Relaxed structures: Pnma Ni2Ge(001) on Fd-3m LaMg2(100)

6 cells of Ni2Ge(001) on 3 of LaMg2(100), with [1-10] along [011]; the film is strained by +3.5% and −3.2% in the plane and +0.3% along its normal. The learned potential PET-MAD placed the film on the substrate, for up to three pairs of terminations. DFT then relaxed up to 6 Å on each side of the interface, with the rest of the substrate held and the rest of the film rigid, and the same atoms of each slab alone.

The interface (48 Ge, 18 La, 36 Mg and 96 Ni atoms), relaxed in r2SCAN+rVV10:
198
Lattice="6.1934 0 0 0 18.5803 0 0 0 40.32" pbc="T T F"
Mg 1.531 0.002 7.122
Mg 4.656 -0.001 7.124
Mg 1.531 6.196 7.122
Mg 4.656 6.193 7.124
Mg 1.531 12.389 7.122
Mg 4.656 12.386 7.124
La 6.184 3.093 8.166
La 6.184 9.287 8.166
La 6.184 15.48 8.166
Mg 3.096 1.57 9.174
Mg 3.092 4.625 9.172
Mg 3.096 7.764 9.174
Mg 3.092 10.818 9.172
Mg 3.096 13.957 9.174
Mg 3.092 17.011 9.172
La 6.188 0.003 10.143
La 6.188 6.197 10.143
La 6.188 12.39 10.143
Mg 1.549 3.096 11.346
Mg 4.645 3.099 11.342
Mg 1.549 9.29 11.346
Mg 4.645 9.292 11.342
Mg 1.549 15.483 11.346
Mg 4.645 15.486 11.342
La 3.097 0 12.406
La 3.097 6.193 12.406
La 3.097 12.387 12.406
Mg 0 1.548 13.501
Mg 0 4.645 13.501
Mg 0 7.742 13.501
Mg 0 10.838 13.501
Mg 0 13.935 13.501
Mg 0 17.032 13.501
La 3.088 3.118 14.613
La 3.043 15.475 14.593
La 3.11 9.244 14.71
Mg 4.535 6.196 15.459
Mg 1.606 6.206 15.583
Mg 1.631 12.306 15.574
Mg 4.66 12.267 15.597
Mg 1.55 0.029 15.737
Mg 4.609 0.04 15.73
La 0.029 15.585 16.587
La 6.136 2.919 17.156
La 0.165 9.387 17.564
Mg 3.221 13.992 17.631
Mg 3.035 4.502 17.816
Mg 3.039 16.914 17.895
Mg 3.201 10.968 18.116
Mg 3.03 1.57 18.187
La 5.964 6.229 18.247
Mg 3.043 7.71 18.253
La 0.155 12.919 18.491
Ni 4.93 15.427 18.948
La 6.128 17.962 19.176
Ni 0.826 2.176 19.74
Ni 5.059 3.805 19.651
Ni 3.376 5.577 20.05
Ni 5.085 8.079 20.027
Ni 1.284 11.299 20.01
Ge 1.236 4.5 20.091
Ge 5.078 10.533 20.139
Ni 2.999 14.519 20.067
Ni 1.264 7.263 20.231
Ni 2.853 9.473 20.21
Ni 0.754 15.552 20.28
Ni 2.626 0.657 20.483
Ni 5.302 13.694 20.633
Ge 4.767 1.72 20.705
Ge 2.75 16.978 20.653
Ni 3.416 12.081 20.816
Ni 2.901 3.139 20.961
Ni 5.641 5.754 21.058
Ni 0.607 9.363 21.266
Ge 1.348 13.438 21.341
Ge 3.299 7.463 21.383
Ni 4.634 15.847 21.36
Ni 0.364 0.539 21.562
Ni 0.217 3.26 21.981
Ni 6.085 11.738 22.029
Ni 1.974 5.628 22.132
Ni 4.336 18.286 22.108
Ni 4.414 9.375 22.21
Ni 2.245 15.429 22.318
Ge 4.126 4.546 22.37
Ge 6.156 7.531 22.435
Ge 2.137 10.684 22.377
Ge 0.12 16.905 22.407
Ge 3.998 13.794 22.508
Ge 2.013 1.675 22.568
Ni 4.263 2.198 23.082
Ni 2.093 8.407 23.228
Ni 6.188 14.543 23.185
Ni 2.094 17.869 23.176
Ni 6.114 5.336 23.444
Ni 4.057 11.561 23.371
Ni 4.093 6.851 23.709
Ni 2.036 13.05 23.748
Ni 2.086 3.74 23.813
Ni 0.044 9.949 23.83
Ni 4.17 16.175 23.838
Ni 6.192 0.674 23.952
Ge 6.112 3.02 24.419
Ge 6.133 12.274 24.435
Ge 2.006 6.09 24.478
Ge 4.094 9.168 24.512
Ge 4.075 18.482 24.452
Ge 2.043 15.35 24.567
Ni 4.232 4.463 24.824
Ni 0.119 7.559 24.816
Ni 2.203 10.646 24.823
Ni 4.274 13.736 24.847
Ni 0.194 16.793 24.805
Ni 2.252 1.338 24.856
Ni 4.614 1.783 25.75
Ni 0.485 4.88 25.75
Ni 2.55 7.976 25.75
Ni 4.614 11.073 25.75
Ni 0.485 14.17 25.75
Ni 2.55 17.267 25.75
Ge 0.708 0.117 26.119
Ge 2.772 3.214 26.119
Ge 4.837 6.311 26.119
Ge 0.708 9.407 26.119
Ge 2.772 12.504 26.119
Ge 4.837 15.601 26.119
Ni 0.646 2.455 26.787
Ni 2.711 5.552 26.787
Ni 4.775 8.649 26.787
Ni 0.646 11.745 26.787
Ni 2.711 14.842 26.787
Ni 4.775 17.939 26.787
Ni 2.711 0.907 27.413
Ni 4.775 4.004 27.413
Ni 0.646 7.101 27.413
Ni 2.711 10.197 27.413
Ni 4.775 13.294 27.413
Ni 0.646 16.391 27.413
Ge 4.835 1.666 28.082
Ge 0.706 4.763 28.082
Ge 2.771 7.859 28.082
Ge 4.835 10.956 28.082
Ge 0.706 14.053 28.082
Ge 2.771 17.15 28.082
Ni 0.475 0.23 28.433
Ni 2.54 3.326 28.433
Ni 4.604 6.423 28.433
Ni 0.475 9.52 28.433
Ni 2.54 12.616 28.433
Ni 4.604 15.713 28.433
Ni 0.171 2.87 29.364
Ni 2.235 5.967 29.364
Ni 4.3 9.064 29.364
Ni 0.171 12.161 29.364
Ni 2.235 15.257 29.364
Ni 4.3 18.354 29.364
Ge 2.032 1.415 29.718
Ge 4.096 4.512 29.718
Ge 6.161 7.609 29.718
Ge 2.032 10.706 29.718
Ge 4.096 13.802 29.718
Ge 6.161 16.899 29.718
Ni 4.148 2.189 30.381
Ni 0.019 5.286 30.381
Ni 2.084 8.383 30.381
Ni 4.148 11.479 30.381
Ni 0.019 14.576 30.381
Ni 2.084 17.673 30.381
Ni 0.029 0.62 30.912
Ni 2.093 3.717 30.912
Ni 4.158 6.813 30.912
Ni 0.029 9.91 30.912
Ni 2.093 13.007 30.912
Ni 4.158 16.103 30.912
Ge 0.058 2.874 31.75
Ge 2.122 5.97 31.75
Ge 4.187 9.067 31.75
Ge 0.058 12.164 31.75
Ge 2.122 15.261 31.75
Ge 4.187 18.357 31.75
Ni 2.265 1.214 32.071
Ni 4.33 4.31 32.071
Ni 0.201 7.407 32.071
Ni 2.265 10.504 32.071
Ni 4.33 13.6 32.071
Ni 0.201 16.697 32.071
Ni 4.609 1.752 32.834
Ni 0.48 4.848 32.834
Ni 2.544 7.945 32.834
Ni 4.609 11.042 32.834
Ni 0.48 14.138 32.834
Ni 2.544 17.235 32.834
Ge 0.536 0.143 33.266
Ge 2.6 3.24 33.266
Ge 4.665 6.336 33.266
Ge 0.536 9.433 33.266
Ge 2.6 12.53 33.266
Ge 4.665 15.627 33.266

The strained slab of Pnma Ni2Ge(001) alone (48 Ge and 96 Ni atoms), relaxed in r2SCAN+rVV10:
144
Lattice="6.1934 0 0 0 18.5803 0 0 0 26.88" pbc="T T F"
Ni 0.773 2.282 6.774
Ni 2.908 5.459 6.829
Ni 4.901 8.476 6.774
Ni 0.844 11.653 6.828
Ni 2.836 14.669 6.774
Ni 4.973 17.846 6.828
Ni 2.65 0.703 7.204
Ni 4.887 4.084 7.246
Ni 0.585 6.896 7.204
Ni 2.821 10.277 7.246
Ni 4.714 13.089 7.204
Ni 0.757 16.47 7.246
Ge 4.763 1.701 7.327
Ge 2.698 7.894 7.327
Ge 0.633 14.087 7.326
Ge 0.901 4.583 7.465
Ge 5.029 10.777 7.464
Ge 2.965 16.971 7.463
Ni 2.733 3.153 7.975
Ni 0.668 9.347 7.976
Ni 4.797 15.54 7.975
Ni 0.421 0.315 8.156
Ni 4.55 6.509 8.157
Ni 2.485 12.702 8.156
Ni 0.196 2.83 9.016
Ni 2.196 6.085 9.029
Ni 4.325 9.024 9.016
Ni 0.131 12.279 9.029
Ni 2.26 15.218 9.016
Ni 4.26 18.471 9.029
Ge 4.036 4.561 9.334
Ge 1.972 10.755 9.334
Ge 6.101 16.948 9.334
Ge 2.073 1.383 9.355
Ge 0.009 7.577 9.355
Ge 4.138 13.77 9.355
Ni 0.015 5.24 10.024
Ni 4.144 11.434 10.024
Ni 2.079 17.627 10.025
Ni 4.167 2.232 10.06
Ni 2.102 8.425 10.06
Ni 0.037 14.619 10.06
Ni 2.098 3.723 10.602
Ni 0.034 9.916 10.602
Ni 4.162 16.11 10.602
Ni 0.018 0.651 10.653
Ni 4.147 6.844 10.653
Ni 2.082 13.038 10.653
Ge 6.143 2.99 11.312
Ge 2.01 6.064 11.323
Ge 4.078 9.184 11.312
Ge 6.139 12.257 11.323
Ge 2.014 15.377 11.312
Ge 4.075 18.45 11.323
Ni 2.224 1.321 11.691
Ni 4.277 4.423 11.679
Ni 0.16 7.514 11.691
Ni 2.213 10.616 11.679
Ni 4.289 13.708 11.691
Ni 0.148 16.81 11.679
Ni 4.592 1.79 12.576
Ni 0.463 4.886 12.576
Ni 2.527 7.983 12.576
Ni 4.592 11.08 12.576
Ni 0.463 14.177 12.576
Ni 2.527 17.273 12.576
Ge 0.685 0.124 12.945
Ge 2.749 3.221 12.945
Ge 4.814 6.317 12.945
Ge 0.685 9.414 12.945
Ge 2.749 12.511 12.945
Ge 4.814 15.607 12.945
Ni 0.624 2.462 13.612
Ni 2.688 5.559 13.612
Ni 4.753 8.655 13.612
Ni 0.624 11.752 13.612
Ni 2.688 14.849 13.612
Ni 4.753 17.945 13.612
Ni 2.688 0.914 14.239
Ni 4.753 4.011 14.239
Ni 0.624 7.107 14.239
Ni 2.688 10.204 14.239
Ni 4.753 13.301 14.239
Ni 0.624 16.397 14.239
Ge 4.812 1.673 14.908
Ge 0.683 4.769 14.908
Ge 2.748 7.866 14.908
Ge 4.812 10.963 14.908
Ge 0.683 14.059 14.908
Ge 2.748 17.156 14.908
Ni 0.453 0.236 15.258
Ni 2.517 3.333 15.258
Ni 4.582 6.43 15.258
Ni 0.453 9.526 15.258
Ni 2.517 12.623 15.258
Ni 4.582 15.72 15.258
Ni 0.148 2.877 16.189
Ni 2.213 5.974 16.189
Ni 4.277 9.07 16.189
Ni 0.148 12.167 16.189
Ni 2.213 15.264 16.189
Ni 4.277 18.361 16.189
Ge 2.009 1.422 16.544
Ge 4.074 4.519 16.544
Ge 6.138 7.615 16.544
Ge 2.009 10.712 16.544
Ge 4.074 13.809 16.544
Ge 6.138 16.906 16.544
Ni 4.125 2.196 17.206
Ni 6.19 5.293 17.206
Ni 2.061 8.389 17.206
Ni 4.125 11.486 17.206
Ni 6.19 14.583 17.206
Ni 2.061 17.679 17.206
Ni 0.006 0.626 17.738
Ni 2.071 3.723 17.738
Ni 4.135 6.82 17.738
Ni 0.006 9.917 17.738
Ni 2.071 13.013 17.738
Ni 4.135 16.11 17.738
Ge 0.035 2.88 18.576
Ge 2.1 5.977 18.576
Ge 4.164 9.074 18.576
Ge 0.035 12.17 18.576
Ge 2.1 15.267 18.576
Ge 4.164 18.364 18.576
Ni 2.243 1.22 18.896
Ni 4.307 4.317 18.896
Ni 0.178 7.414 18.896
Ni 2.243 10.51 18.896
Ni 4.307 13.607 18.896
Ni 0.178 16.704 18.896
Ni 4.586 1.758 19.659
Ni 0.457 4.855 19.659
Ni 2.522 7.952 19.659
Ni 4.586 11.048 19.659
Ni 0.457 14.145 19.659
Ni 2.522 17.242 19.659
Ge 0.513 0.15 20.092
Ge 2.578 3.246 20.092
Ge 4.642 6.343 20.092
Ge 0.513 9.44 20.092
Ge 2.578 12.536 20.092
Ge 4.642 15.633 20.092

The interface (48 Ge, 18 La, 36 Mg and 96 Ni atoms), relaxed in r2SCAN+rVV10:
198
Lattice="6.1934 0 0 0 18.5803 0 0 0 40.32" pbc="T T F"
Mg 1.531 0.002 7.172
Mg 4.656 -0.001 7.173
Mg 1.531 6.196 7.172
Mg 4.656 6.193 7.173
Mg 1.531 12.389 7.172
Mg 4.656 12.386 7.173
La 6.184 3.093 8.215
La 6.184 9.287 8.215
La 6.184 15.48 8.215
Mg 3.096 1.57 9.224
Mg 3.092 4.625 9.222
Mg 3.096 7.764 9.224
Mg 3.092 10.818 9.222
Mg 3.096 13.957 9.224
Mg 3.092 17.011 9.222
La 6.188 0.003 10.192
La 6.188 6.197 10.192
La 6.188 12.39 10.192
Mg 1.549 3.096 11.396
Mg 4.645 3.099 11.392
Mg 1.549 9.29 11.396
Mg 4.645 9.292 11.392
Mg 1.549 15.483 11.396
Mg 4.645 15.486 11.392
La 3.097 0 12.455
La 3.097 6.193 12.455
La 3.097 12.387 12.455
Mg 0 1.548 13.55
Mg 0 4.645 13.55
Mg 0 7.742 13.55
Mg 0 10.838 13.55
Mg 0 13.935 13.55
Mg 0 17.032 13.55
La 3.09 15.587 14.497
La 3.105 3.081 14.561
La 3.104 9.265 14.588
Mg 1.64 6.189 15.711
Mg 4.73 6.252 15.716
Mg 4.448 12.38 15.652
Mg 4.646 0.048 15.77
Mg 1.57 18.578 15.752
Mg 1.352 12.412 15.917
La 6.096 15.53 16.681
La 0.206 2.981 16.958
La 5.976 9.292 17.169
Mg 2.889 14.396 17.538
Mg 3.408 4.521 17.635
Mg 2.748 10.658 17.739
Mg 3.373 1.726 18.029
Mg 3.195 7.582 18.177
Mg 2.815 17.241 18.226
Ni 1.71 12.73 18.918
La 0.301 5.845 18.983
La 5.182 12.569 19.11
Ni 1.184 8.651 19.273
Ge 4.715 15.625 19.307
La 6.04 18.218 19.331
Ni 0.886 15.245 19.505
Ni 4.99 3.313 19.667
Ni 3.273 9.643 19.943
Ge 1.077 2.357 20.025
Ni 2.661 0.624 20.073
Ge 3.312 4.997 20.214
Ge 5.199 8.322 20.165
Ge 1.298 10.917 20.262
Ge 2.889 14.262 20.304
Ni 3.071 16.717 20.858
Ni 3.102 7.287 20.972
Ni 5.159 1.304 21.134
Ni 1.103 4.367 21.17
Ni 5.271 10.501 21.155
Ni 0.95 13.352 21.245
Ni 3.039 2.742 21.523
Ni 5.099 14.994 21.542
Ni 5.175 5.928 21.614
Ni 3.107 12.109 21.584
Ni 1.065 8.876 21.677
Ni 1.086 18.418 21.807
Ge 0.979 16.068 21.879
Ge 5.153 3.634 22.123
Ge 3.313 0.309 22.243
Ge 1.126 6.597 22.173
Ge 3.152 9.779 22.284
Ge 5.216 12.748 22.335
Ni 5.11 17.43 22.457
Ni 0.803 2.177 22.565
Ni 2.982 5.145 22.603
Ni 4.984 8.268 22.569
Ni 0.944 11.265 22.635
Ni 2.817 14.606 22.605
Ni 4.57 1.822 23.523
Ni 0.53 4.732 23.537
Ni 2.584 7.863 23.512
Ni 0.428 14.325 23.488
Ni 2.586 17.025 23.471
Ni 4.71 10.878 23.576
Ge 2.242 12.726 23.849
Ge 0.161 0.299 23.879
Ge 2.384 3.26 23.851
Ge 4.409 6.433 23.885
Ge 0.322 9.433 23.889
Ge 4.468 15.683 23.852
Ni 2.382 0.921 24.477
Ni 0.363 7.141 24.526
Ni 4.443 13.366 24.54
Ni 4.473 4.141 24.571
Ni 2.418 10.337 24.566
Ni 0.35 16.577 24.594
Ni 0.345 2.545 25.154
Ni 2.41 5.64 25.168
Ni 4.476 8.716 25.161
Ni 0.342 11.857 25.182
Ni 2.402 14.939 25.168
Ni 4.458 18.028 25.163
Ge 4.407 1.782 25.834
Ge 0.278 4.879 25.834
Ge 2.342 7.976 25.834
Ge 4.407 11.072 25.834
Ge 0.278 14.169 25.834
Ge 2.342 17.266 25.834
Ni 0.502 0.115 26.204
Ni 2.566 3.212 26.204
Ni 4.631 6.308 26.204
Ni 0.502 9.405 26.204
Ni 2.566 12.502 26.204
Ni 4.631 15.598 26.204
Ni 2.865 0.594 27.097
Ni 4.929 3.69 27.097
Ni 0.8 6.787 27.097
Ni 2.865 9.884 27.097
Ni 4.929 12.98 27.097
Ni 0.8 16.077 27.097
Ge 1.022 2.025 27.466
Ge 3.087 5.121 27.466
Ge 5.151 8.218 27.466
Ge 1.022 11.315 27.466
Ge 3.087 14.412 27.466
Ge 5.151 17.508 27.466
Ni 5.09 1.266 28.134
Ni 0.961 4.363 28.134
Ni 3.026 7.459 28.134
Ni 5.09 10.556 28.134
Ni 0.961 13.653 28.134
Ni 3.026 16.75 28.134
Ni 3.045 2.806 28.707
Ni 5.109 5.902 28.707
Ni 0.98 8.999 28.707
Ni 3.045 12.096 28.707
Ni 5.109 15.193 28.707
Ni 0.98 18.289 28.707
Ge 3.077 0.506 29.465
Ge 5.142 3.602 29.465
Ge 1.013 6.699 29.465
Ge 3.077 9.796 29.465
Ge 5.142 12.893 29.465
Ge 1.013 15.989 29.465
Ni 0.796 2.156 29.767
Ni 2.86 5.253 29.767
Ni 4.925 8.349 29.767
Ni 0.796 11.446 29.767
Ni 2.86 14.543 29.767
Ni 4.925 17.64 29.767
Ni 4.624 1.698 30.707
Ni 0.495 4.795 30.707
Ni 2.56 7.891 30.707
Ni 4.624 10.988 30.707
Ni 0.495 14.085 30.707
Ni 2.56 17.182 30.707
Ge 0.341 0.217 30.988
Ge 2.405 3.314 30.988
Ge 4.47 6.411 30.988
Ge 0.341 9.508 30.988
Ge 2.405 12.604 30.988
Ge 4.47 15.701 30.988
Ni 2.462 0.999 31.904
Ni 4.526 4.096 31.904
Ni 0.397 7.193 31.904
Ni 2.462 10.29 31.904
Ni 4.526 13.386 31.904
Ni 0.397 16.483 31.904
Ni 0.359 2.556 32.232
Ni 2.423 5.652 32.232
Ni 4.488 8.749 32.232
Ni 0.359 11.846 32.232
Ni 2.423 14.943 32.232
Ni 4.488 18.039 32.232
Ge 4.494 1.75 33.117
Ge 0.365 4.846 33.117
Ge 2.429 7.943 33.117
Ge 4.494 11.04 33.117
Ge 0.365 14.136 33.117
Ge 2.429 17.233 33.117
Ni 0.492 0.154 33.212
Ni 2.557 3.251 33.212
Ni 4.621 6.348 33.212
Ni 0.492 9.445 33.212
Ni 2.557 12.541 33.212
Ni 4.621 15.638 33.212

The strained slab of Pnma Ni2Ge(001) alone (48 Ge and 96 Ni atoms), relaxed in r2SCAN+rVV10:
144
Lattice="6.1934 0 0 0 18.5803 0 0 0 26.88" pbc="T T F"
Ni 2.823 0.617 6.879
Ni 4.891 3.714 6.878
Ni 0.757 6.818 6.879
Ni 2.822 9.91 6.879
Ni 4.891 13.001 6.878
Ni 0.756 16.111 6.879
Ge 0.9 2.116 6.974
Ge 2.967 5.211 6.974
Ge 5.028 8.312 6.973
Ge 0.9 11.407 6.975
Ge 2.968 14.5 6.973
Ge 5.027 17.603 6.974
Ni 5.019 1.326 7.837
Ni 0.891 4.424 7.836
Ni 2.955 7.517 7.836
Ni 5.018 10.615 7.837
Ni 0.892 13.715 7.835
Ni 2.953 16.806 7.836
Ni 2.91 2.885 8.174
Ni 4.976 5.979 8.176
Ni 0.847 9.08 8.18
Ni 2.91 12.171 8.177
Ni 4.975 15.273 8.175
Ni 0.846 18.366 8.181
Ge 2.992 0.544 9.098
Ge 5.058 3.635 9.098
Ge 0.929 6.734 9.098
Ge 2.995 9.823 9.099
Ge 5.056 12.935 9.098
Ge 0.932 16.015 9.098
Ni 0.784 2.154 9.396
Ni 2.848 5.252 9.396
Ni 4.915 8.345 9.396
Ni 0.778 11.451 9.396
Ni 2.853 14.537 9.397
Ni 4.909 17.642 9.396
Ni 4.616 1.684 10.311
Ni 0.482 4.784 10.31
Ni 2.553 7.874 10.311
Ni 4.606 10.985 10.308
Ni 0.492 14.065 10.312
Ni 2.543 17.175 10.308
Ge 0.271 0.242 10.637
Ge 2.332 3.343 10.637
Ge 4.401 6.435 10.637
Ge 0.263 9.541 10.637
Ge 2.339 12.625 10.637
Ge 4.393 15.735 10.638
Ni 0.303 16.523 11.35
Ni 2.369 1.047 11.353
Ni 4.433 4.139 11.352
Ni 0.305 7.241 11.351
Ni 2.367 10.329 11.351
Ni 4.435 13.437 11.353
Ni 0.32 2.581 11.97
Ni 2.384 5.677 11.969
Ni 4.449 8.775 11.969
Ni 0.319 11.87 11.97
Ni 2.384 14.968 11.97
Ni 4.448 18.064 11.969
Ge 4.391 1.811 12.629
Ge 0.263 4.908 12.629
Ge 2.327 8.005 12.629
Ge 4.391 11.101 12.629
Ge 0.263 14.198 12.629
Ge 2.327 17.295 12.629
Ni 0.487 0.144 12.999
Ni 2.551 3.241 12.999
Ni 4.615 6.337 12.999
Ni 0.487 9.434 12.999
Ni 2.551 12.531 12.999
Ni 4.615 15.627 12.999
Ni 2.85 0.623 13.892
Ni 4.914 3.719 13.892
Ni 0.785 6.816 13.892
Ni 2.85 9.913 13.892
Ni 4.914 13.009 13.892
Ni 0.785 16.106 13.892
Ge 1.007 2.054 14.261
Ge 3.072 5.15 14.261
Ge 5.136 8.247 14.261
Ge 1.007 11.344 14.261
Ge 3.072 14.441 14.261
Ge 5.136 17.537 14.261
Ni 5.075 1.295 14.928
Ni 0.946 4.392 14.928
Ni 3.01 7.488 14.928
Ni 5.075 10.585 14.928
Ni 0.946 13.682 14.928
Ni 3.01 16.779 14.928
Ni 3.029 2.835 15.502
Ni 5.094 5.931 15.502
Ni 0.965 9.028 15.502
Ni 3.029 12.125 15.502
Ni 5.094 15.222 15.502
Ni 0.965 18.318 15.502
Ge 3.062 0.534 16.259
Ge 5.127 3.631 16.259
Ge 0.998 6.728 16.259
Ge 3.062 9.825 16.259
Ge 5.127 12.921 16.259
Ge 0.998 16.018 16.259
Ni 0.781 2.185 16.562
Ni 2.845 5.282 16.562
Ni 4.91 8.378 16.562
Ni 0.781 11.475 16.562
Ni 2.845 14.572 16.562
Ni 4.91 17.668 16.562
Ni 4.609 1.727 17.502
Ni 0.48 4.824 17.502
Ni 2.545 7.92 17.502
Ni 4.609 11.017 17.502
Ni 0.48 14.114 17.502
Ni 2.545 17.21 17.502
Ge 0.326 0.246 17.782
Ge 2.39 3.343 17.782
Ge 4.455 6.44 17.782
Ge 0.326 9.537 17.782
Ge 2.39 12.633 17.782
Ge 4.455 15.73 17.782
Ni 2.446 1.028 18.698
Ni 4.511 4.125 18.698
Ni 0.382 7.222 18.698
Ni 2.446 10.318 18.698
Ni 4.511 13.415 18.698
Ni 0.382 16.512 18.698
Ni 0.344 2.585 19.026
Ni 2.408 5.681 19.026
Ni 4.473 8.778 19.026
Ni 0.344 11.875 19.026
Ni 2.408 14.972 19.026
Ni 4.473 18.068 19.026
Ge 4.479 1.779 19.912
Ge 0.35 4.875 19.912
Ge 2.414 7.972 19.912
Ge 4.479 11.069 19.912
Ge 0.35 14.165 19.912
Ge 2.414 17.262 19.912
Ni 0.477 0.183 20.007
Ni 2.542 3.28 20.007
Ni 4.606 6.377 20.007
Ni 0.477 9.473 20.007
Ni 2.542 12.57 20.007
Ni 4.606 15.667 20.007

The interface (48 Ge, 18 La, 36 Mg and 96 Ni atoms), relaxed in r2SCAN+rVV10:
198
Lattice="6.1934 0 0 0 18.5803 0 0 0 40.32" pbc="T T F"
Mg 4.965 6.186 6.911
Mg 4.965 12.379 6.911
Mg 4.965 18.572 6.911
La 0.02 3.088 7.923
La 0.02 9.282 7.923
La 0.02 15.475 7.923
Mg 3.111 1.541 8.833
Mg 3.111 4.647 8.833
Mg 3.111 7.735 8.833
Mg 3.111 10.841 8.833
Mg 3.111 13.928 8.833
Mg 3.111 17.034 8.833
La 6.163 0.003 9.895
La 6.163 6.196 9.895
La 6.163 12.389 9.895
Mg 1.559 3.096 11.028
Mg 4.645 3.097 11.035
Mg 1.559 9.29 11.028
Mg 4.645 9.291 11.035
Mg 1.559 15.483 11.028
Mg 4.645 15.484 11.035
La 3.091 -0.001 12.148
La 3.091 6.192 12.148
La 3.091 12.386 12.148
Mg 0 1.548 13.182
Mg 0 4.645 13.182
Mg 0 7.742 13.182
Mg 0 10.838 13.182
Mg 0 13.935 13.182
Mg 0 17.032 13.182
La 3.095 9.356 14.287
La 3.09 15.534 14.301
La 3.093 3.186 14.451
Mg 4.571 0.038 15.227
Mg 1.615 6.236 15.235
Mg 1.505 0.064 15.268
Mg 4.646 6.202 15.329
Mg 1.542 12.444 15.53
Mg 4.593 12.419 15.521
La 0.276 3.13 16.374
La 6.141 9.389 16.531
La 6.017 15.318 16.677
Mg 3.007 7.806 17.33
Mg 2.783 17.102 17.299
Mg 3.328 1.698 17.536
Mg 3.133 10.829 17.828
Mg 3.189 4.782 18.133
Mg 2.982 14.138 18.166
La 0.202 6.435 18.273
La 5.828 18.038 18.25
La 0.045 12.534 19.043
Ge 4.609 8.704 19.116
Ni 1.98 0.646 19.387
Mg 5.444 2.86 19.493
Ni 0.975 15.001 19.657
Ni 3.138 6.883 19.86
Ge 4.914 15.341 19.973
Mg 2.753 16.862 20.044
Ni 4.257 0.746 20.139
Ge 2.633 2.776 20.148
Ni 0.949 4.541 20.098
Mg 1.303 9.028 20.088
Ni 4.857 10.576 20.308
Ge 2.958 11.955 20.388
Ge 5.026 5.588 20.63
Ge 0.621 18.267 20.895
Ni 2.996 14.308 21.053
Ni 5.062 8.128 21.309
Ni 0.771 1.978 21.356
Ni 2.946 4.861 21.376
Ni 4.874 17.245 21.439
Ni 0.891 11.221 21.467
Ni 0.838 6.538 21.645
Ni 4.866 12.58 21.806
Ge 0.805 13.726 21.907
Ni 2.695 0.146 21.975
Ni 3.027 9.968 22.032
Ni 0.962 16.133 21.968
Ni 5.066 3.668 22.081
Ge 2.877 7.597 22.168
Ge 4.829 1.328 22.371
Ni 4.97 14.947 22.528
Ge 1.022 4.268 22.602
Ni 2.811 2.661 22.661
Ni 0.845 8.862 22.72
Ge 5.245 10.364 22.651
Ni 2.59 12.348 22.802
Ge 3.119 16.454 22.764
Ni 4.669 6.108 22.875
Ni 0.429 18.505 23.115
Ni 2.257 5.9 23.733
Ni 0.221 12.15 23.744
Ni 2.18 14.628 23.728
Ni 0.304 2.393 23.794
Ni 4.433 8.516 23.77
Ni 4.3 18.146 23.831
Ge 6.05 16.487 24.049
Ge 3.965 4.245 24.087
Ge 0.12 7.152 24.085
Ge 1.944 10.474 24.078
Ge 4.185 13.386 24.083
Ge 2.149 1.002 24.158
Ni 0.035 4.859 24.749
Ni 4.19 11.062 24.724
Ni 4.202 1.95 24.8
Ni 2.147 8.149 24.846
Ni 2.051 17.235 24.781
Ni 0.001 14.307 24.908
Ni 2.115 3.391 25.407
Ni 4.182 6.476 25.422
Ni 0.054 9.575 25.388
Ni 2.12 12.661 25.412
Ni 4.136 15.771 25.361
Ni 0.027 0.313 25.498
Ge 6.168 2.626 26.079
Ge 2.039 5.723 26.079
Ge 4.104 8.819 26.079
Ge 6.168 11.916 26.079
Ge 2.039 15.013 26.079
Ge 4.104 18.109 26.079
Ni 2.264 0.959 26.449
Ni 4.328 4.055 26.449
Ni 0.199 7.152 26.449
Ni 2.264 10.249 26.449
Ni 4.328 13.345 26.449
Ni 0.199 16.442 26.449
Ni 4.627 1.437 27.342
Ni 0.497 4.534 27.342
Ni 2.562 7.631 27.342
Ni 4.627 10.727 27.342
Ni 0.497 13.824 27.342
Ni 2.562 16.921 27.342
Ge 2.784 2.868 27.711
Ge 4.848 5.965 27.711
Ge 0.72 9.062 27.711
Ge 2.784 12.159 27.711
Ge 4.848 15.255 27.711
Ge 0.72 18.352 27.711
Ni 0.658 2.11 28.378
Ni 2.723 5.206 28.378
Ni 4.787 8.303 28.378
Ni 0.658 11.4 28.378
Ni 2.723 14.496 28.378
Ni 4.787 17.593 28.378
Ni 2.742 0.553 28.952
Ni 4.806 3.649 28.952
Ni 0.677 6.746 28.952
Ni 2.742 9.843 28.952
Ni 4.806 12.94 28.952
Ni 0.677 16.036 28.952
Ge 4.839 1.349 29.709
Ge 0.71 4.446 29.709
Ge 2.775 7.543 29.709
Ge 4.839 10.639 29.709
Ge 0.71 13.736 29.709
Ge 2.775 16.833 29.709
Ni 2.558 3 30.012
Ni 4.622 6.096 30.012
Ni 0.493 9.193 30.012
Ni 2.558 12.29 30.012
Ni 4.622 15.386 30.012
Ni 0.493 18.483 30.012
Ni 0.193 2.542 30.952
Ni 2.257 5.638 30.952
Ni 4.322 8.735 30.952
Ni 0.193 11.832 30.952
Ni 2.257 14.929 30.952
Ni 4.322 18.025 30.952
Ge 2.103 1.061 31.232
Ge 4.167 4.158 31.232
Ge 0.038 7.255 31.232
Ge 2.103 10.351 31.232
Ge 4.167 13.448 31.232
Ge 0.038 16.545 31.232
Ni 4.223 1.843 32.148
Ni 0.095 4.94 32.148
Ni 2.159 8.037 32.148
Ni 4.223 11.133 32.148
Ni 0.095 14.23 32.148
Ni 2.159 17.327 32.148
Ni 0.056 0.303 32.477
Ni 2.121 3.399 32.477
Ni 4.185 6.496 32.477
Ni 0.056 9.593 32.477
Ni 2.121 12.69 32.477
Ni 4.185 15.786 32.477
Ge 0.062 2.593 33.362
Ge 2.127 5.69 33.362
Ge 4.191 8.787 33.362
Ge 0.062 11.883 33.362
Ge 2.127 14.98 33.362
Ge 4.191 18.077 33.362
Ni 2.254 0.998 33.457
Ni 4.319 4.095 33.457
Ni 0.19 7.192 33.457
Ni 2.254 10.288 33.457
Ni 4.319 13.385 33.457
Ni 0.19 16.482 33.457
